Relaxed crystal structures

Li5ReO6 (C2/m), relaxed in r2SCANh:
{"group": "C2/m", "cell": {"a": 5.018, "b": 8.655, "c": 4.985, "beta": 110.04}, "sites": [["Li", "2a", 0, 0, 0], ["Li", "4g", 0, 0.3232, 0], ["Li", "4h", 0, 0.1663, 0.5], ["Re", "2d", 0, 0.5, 0.5], ["O", "4i", 0.2723, 0, 0.7258], ["O", "8j", 0.2299, 0.3472, 0.7335]]}

LiBa2ReO6 (Fm-3m), relaxed in r2SCANh:
{"group": "Fm-3m", "cell": {"a": 8.107}, "sites": [["Ba", "8c", 0.25, 0.25, 0.25], ["Li", "4b", 0.5, 0.5, 0.5], ["Re", "4a", 0, 0, 0], ["O", "24e", 0.2309, 0, 0]]}
